Relaxed surfaces of In5Mg4 (Cmmm)

Miller indices refer to the conventional cell with roughly a = 3.3 Å, b = 39.4 Å, c = 3.2 Å. A slab's termination, or an adsorbate's site, needn't be the most stable one. Unless it was free, the lattice is the bulk crystal's, which may come from another functional.

A (010) slab (5 In and 4 Mg atoms), relaxed in r2SCAN+rVV10:
9
Lattice="3.2032 0 0 0 3.2432 0 0 0 31.4892" pbc="T T F"
In 1.602 0 6.985
Mg 0 1.622 9.175
In 1.602 0 11.377
Mg 0 1.622 13.551
In 1.602 0 15.745
Mg 0 1.622 17.938
In 1.602 0 20.112
Mg 0 1.622 22.315
In 1.602 0 24.504

A (190) slab (20 In and 16 Mg atoms), relaxed in r2SCAN+rVV10:
36
Lattice="3.2032 0 0 0 24.552 0 0 0 22.4022" pbc="T T F"
In 1.602 1.818 7.107
In 1.602 17.903 7.235
Mg 0 20.596 7.236
Mg 0 4.516 7.263
In 1.602 7.187 7.285
Mg 0 9.868 7.307
In 1.602 12.547 7.279
Mg 0 15.23 7.26
In 1.602 23.295 7.29
In 1.602 3.68 9.807
In 1.602 19.786 9.847
In 1.602 0.602 9.924
Mg 0 6.391 9.926
In 1.602 9.063 9.923
Mg 0 11.75 9.937
In 1.602 14.407 9.894
Mg 0 17.115 9.891
Mg 0 22.484 9.886
In 1.602 5.691 12.478
Mg 0 8.361 12.517
Mg 0 13.73 12.512
In 1.602 16.438 12.508
Mg 0 19.096 12.465
In 1.602 21.783 12.479
Mg 0 24.454 12.476
In 1.602 2.613 12.596
In 1.602 11.059 12.555
Mg 0 1.777 15.139
In 1.602 7.55 15.112
Mg 0 15.615 15.142
In 1.602 18.298 15.124
Mg 0 20.977 15.095
In 1.602 23.658 15.117
Mg 0 10.249 15.166
In 1.602 12.942 15.167
In 1.602 4.475 15.296

A (170) slab (20 In and 16 Mg atoms), relaxed in r2SCAN+rVV10 with the first 13 atoms held:
36
Lattice="3.2032 0 0 0 22.774 0 0 0 25.2516" pbc="T T F"
Mg 0 4.094 10.803
In 1.602 6.765 11.138
Mg 0 9.44 11.47
In 1.602 12.124 11.798
Mg 0 14.807 12.126
In 1.602 17.482 12.458
Mg 0 20.153 12.793
In 1.602 0.016 13.148
In 1.602 3.074 13.26
Mg 0 5.71 13.615
In 1.602 8.381 13.95
Mg 0 11.057 14.282
In 1.602 13.74 14.61
Mg 0 17.147 7.234
In 1.602 19.729 7.527
In 1.602 22.71 7.587
Mg 0 2.562 7.996
In 1.602 5.21 8.282
Mg 0 7.868 8.632
In 1.602 10.513 8.941
Mg 0 13.148 9.268
In 1.602 15.784 9.512
Mg 0 18.537 10.037
In 1.602 21.195 10.346
In 1.602 1.446 10.445
Mg 0 16.364 14.905
In 1.602 19.082 15.225
Mg 0 21.843 15.767
In 1.602 1.702 16.021
In 1.602 4.686 16.11
Mg 0 7.299 16.476
In 1.602 9.922 16.806
Mg 0 12.558 17.116
In 1.602 15.184 17.449
Mg 0 17.803 17.718
In 1.602 20.421 18.032

A (0 10 1) slab (25 In and 20 Mg atoms), relaxed in r2SCAN+rVV10 with the first 9 atoms held:
45
Lattice="3.2432 0 0 1.6216 25.4229 0 0 0 25.1438" pbc="T T F"
In 3.243 3.629 12.145
Mg 1.622 6.276 12.23
In 3.243 8.954 12.34
Mg 1.622 11.635 12.453
In 3.243 14.324 12.572
Mg 1.622 17.013 12.691
In 3.243 19.694 12.804
Mg 1.622 22.372 12.914
In 3.243 25.019 12.999
In 3.243 7.822 7.191
Mg 1.622 10.472 7.243
In 3.244 13.099 7.296
Mg 1.622 15.743 7.459
In 3.243 18.41 7.559
Mg 1.622 21.045 7.652
In 3.244 23.682 7.709
Mg 3.242 0.855 7.852
In 1.62 3.471 8.059
In 3.243 5.713 9.486
Mg 1.622 8.381 9.8
In 3.246 11.073 9.878
Mg 1.622 13.719 9.969
In 3.243 16.401 10.102
Mg 1.622 19.046 10.219
In 3.244 21.706 10.315
Mg 1.621 24.326 10.388
In 1.619 1.54 10.531
In 3.246 1.685 14.613
Mg 1.622 4.322 14.756
In 3.242 6.942 14.829
Mg 1.621 9.602 14.925
In 3.243 12.247 15.041
Mg 1.621 14.929 15.175
In 3.241 17.575 15.266
Mg 1.621 20.266 15.344
In 3.243 22.935 15.658
In 1.623 25.177 17.085
Mg 1.622 2.37 17.292
In 3.242 4.965 17.434
Mg 1.621 7.603 17.491
In 3.243 10.238 17.585
Mg 1.621 12.904 17.685
In 3.242 15.549 17.848
Mg 1.621 18.176 17.901
In 3.243 20.826 17.952
